Computed properties of Ni2AlSi2Ge (P21)

Ni2AlSi2Ge was built from Ni2AlGe3 (C2221; itself a constructed crystal) by replacing 66.7% of the Ge by Si in an ordered pattern.

How was it computed?
r2SCAN: meta-GGA DFT (our DFT code), gave the structure
HSE06: hybrid DFT (our DFT code), relaxed for itself
PBEsol: plane-wave DFT (our DFT code), relaxed for itself

Computing times, on virtual CPUs of a shared Intel Xeon server
Method | k-points | One run
r2SCAN (our DFT code) | 6×6×5 | 2.7 min on 1 CPU
r2SCAN (GPAW) | 6×6×5 | not given
PBEsol (our DFT code) | 6×6×5 | 92 s on 1 CPU
MS1 (VASP) | 6×6×5 | not given
r2SCAN (our DFT code, second run) | 6×6×5 | 95 s on 1 CPU
HSEsol+SOC (our DFT code) | 6×6×5 | 9.2 min on 16 CPUs
HSE06 (our DFT code) | 6×6×5 | 1.8 min on 6 CPUs
One run is the wall time to compute the 12-atom cell from scratch, at fixed geometry with those k-points, plus any analysis of its bands, orbitals and charges, which differs between methods.

The properties listed below are for a state with no moment on Ni. HSE06 tends to make a metal's bands too wide and its moments too large, so a GGA is often nearer to measurement. The density of states is a broadened average over interpolated bands, and can be 20% or more from the value at the Fermi level itself.

Where are the atoms?
The crystal is monoclinic (P21). Its primitive cell in fractional coordinates:
a, b, c = 5.909, 5.913, 5.538 Å; α, β, γ = 90°, 90°, 124.1°
Al 0.253 0.2524 0.9953
Al 0.747 0.7476 0.4953
Ni 0.8635 0.1281 0.2461
Ni 0.1365 0.8719 0.7461
Ni 0.6279 0.3628 0.2462
Ni 0.3721 0.6372 0.7462
Si 0.7542 0.7562 0.9955
Si 0.2458 0.2438 0.4955
Si 0.4133 0.9154 0.4137
Si 0.5867 0.0846 0.9137
Ge 0.896 0.3965 0.6032
Ge 0.104 0.6035 0.1032

What is known of its stability?
At 0 K, the machine-learned potential SevenNet-l3i5 finds no imaginary vibration at the zone centre. Its r2SCAN energy of mixing from Ni2AlGe3 and Ni2AlSi3 in the C2221 structure is +5 meV/atom.

What does the calculation predict?
Method | Formation energy (eV/atom) | Volume per atom (Å³) | Density of states within 0.4 eV of E_F (states/eV per atom)
r2SCAN | −0.362 | 13.35 | 0.20
HSE06 | −0.406 | 13.28 | 0.16
PBEsol | −0.458 | 13.29 | 0.22

It has no band gap in r2SCAN. It has none in HSEsol+SOC or HSE06 either.